Relaxed crystal structures

Y2SbS (Pnma), relaxed in r2SCAN:
{"group": "Pnma", "cell": {"a": 7.121, "b": 4.209, "c": 14.022}, "sites": [["Y", "4c", 0.1561, 0.25, 0.2415], ["Y", "4c", 0.2428, 0.25, 0.5051], ["Sb", "4c", 0.0963, 0.25, 0.8584], ["S", "4c", 0.4193, 0.25, 0.1027]]}

Sc2SbSe (Pnma), relaxed in r2SCAN:
{"group": "Pnma", "cell": {"a": 6.841, "b": 4.03, "c": 13.578}, "sites": [["Sc", "4c", 0.1589, 0.25, 0.2434], ["Sc", "4c", 0.2594, 0.25, 0.5012], ["Sb", "4c", 0.0929, 0.25, 0.8557], ["Se", "4c", 0.4167, 0.25, 0.1009]]}

Sc2BiS (Pnma), relaxed in r2SCAN:
{"group": "Pnma", "cell": {"a": 6.771, "b": 4.074, "c": 13.277}, "sites": [["Sc", "4c", 0.1616, 0.25, 0.2432], ["Sc", "4c", 0.2273, 0.25, 0.5073], ["Bi", "4c", 0.0937, 0.25, 0.8603], ["S", "4c", 0.4187, 0.25, 0.1043]]}

Sc2AsS (Pnma), relaxed in r2SCAN:
{"group": "Pnma", "cell": {"a": 6.507, "b": 3.767, "c": 12.85}, "sites": [["Sc", "4c", 0.1528, 0.25, 0.2404], ["Sc", "4c", 0.2632, 0.25, 0.4995], ["As", "4c", 0.0915, 0.25, 0.8565], ["S", "4c", 0.418, 0.25, 0.1017]]}

Y2AsS (Pnma), relaxed in r2SCAN:
{"group": "Pnma", "cell": {"a": 6.96, "b": 3.988, "c": 13.685}, "sites": [["Y", "4c", 0.1485, 0.25, 0.2386], ["Y", "4c", 0.2623, 0.25, 0.4991], ["As", "4c", 0.0928, 0.25, 0.8571], ["S", "4c", 0.4195, 0.25, 0.1018]]}

Y2SbS (Pnma), relaxed in PBEsol:
{"group": "Pnma", "cell": {"a": 7.038, "b": 4.15, "c": 13.848}, "sites": [["Y", "4c", 0.156, 0.25, 0.2407], ["Y", "4c", 0.2423, 0.25, 0.5056], ["Sb", "4c", 0.0981, 0.25, 0.8583], ["S", "4c", 0.4207, 0.25, 0.103]]}
